Relaxed structures from a DFT study of a (001) superlattice of anatase TiO2 and ZrO2; 3 and 1 cation planes in turn, stress-free

They can include metastable forms, forms that only their symmetry keeps from distorting, and reference structures, such as a clean host or a free molecule. Many lattices were held, and may come from another functional. Learned potentials proposed many of the starting structures, and made any amorphous part.

A crystal, started in the anatase structure (Ti3ZrO8), relaxed in PBEsol with the lattice free:
{"group": "C2", "cell": {"a": 5.423, "b": 5.423, "c": 9.826, "beta": 90.17}, "sites": [["O", "4c", 0.0003, 0.5001, 0.3004], ["O", "4c", 0.0011, 0.0002, 0.7771], ["O", "4c", 0.2483, 0.7514, 0.5371], ["O", "4c", 0.249, 0.7487, 0.938], ["Ti", "2b", 0, 0.4935, 0.5], ["Ti", "4c", 0.2376, 0.7623, 0.7356], ["Zr", "2a", 0, 0.9995, 0]]}

A crystal, started in the anatase structure (Ti3ZrO8), relaxed in r2SCAN+rVV10 with the lattice free:
{"group": "C2", "cell": {"a": 5.429, "b": 5.429, "c": 9.82, "beta": 90.2}, "sites": [["O", "4c", 0.0003, 0.0001, 0.7762], ["O", "4c", 0.0008, 0.5002, 0.3002], ["O", "4c", 0.2484, 0.7508, 0.5368], ["O", "4c", 0.2492, 0.7498, 0.9381], ["Ti", "2b", 0, 0.4926, 0.5], ["Ti", "4c", 0.2374, 0.7618, 0.7355], ["Zr", "2a", 0, 0.0004, 0]]}

A crystal, started in the anatase structure (Ti3ZrO8), relaxed in LDA with the lattice free:
{"group": "P2_1", "cell": {"a": 5.368, "b": 5.367, "c": 9.768, "beta": 90.1}, "sites": [["O", "2a", 0.001, 0.0058, 0.9627], ["O", "2a", 0.02, 0.5254, 0.4377], ["O", "2a", 0.2496, 0.7551, 0.7981], ["O", "2a", 0.2497, 0.2556, 0.7227], ["O", "2a", 0.25, 0.7554, 0.1975], ["O", "2a", 0.2507, 0.2559, 0.2773], ["O", "2a", 0.4788, 0.9842, 0.4377], ["O", "2a", 0.4993, 0.0062, 0.0373], ["Ti", "2a", 0.0035, 0.0118, 0.7639], ["Ti", "2a", 0.2499, 0.7532, 0.9988], ["Ti", "2a", 0.4937, 0.0091, 0.2361], ["Zr", "2a", 0.2501, 0.2553, 0.5]]}
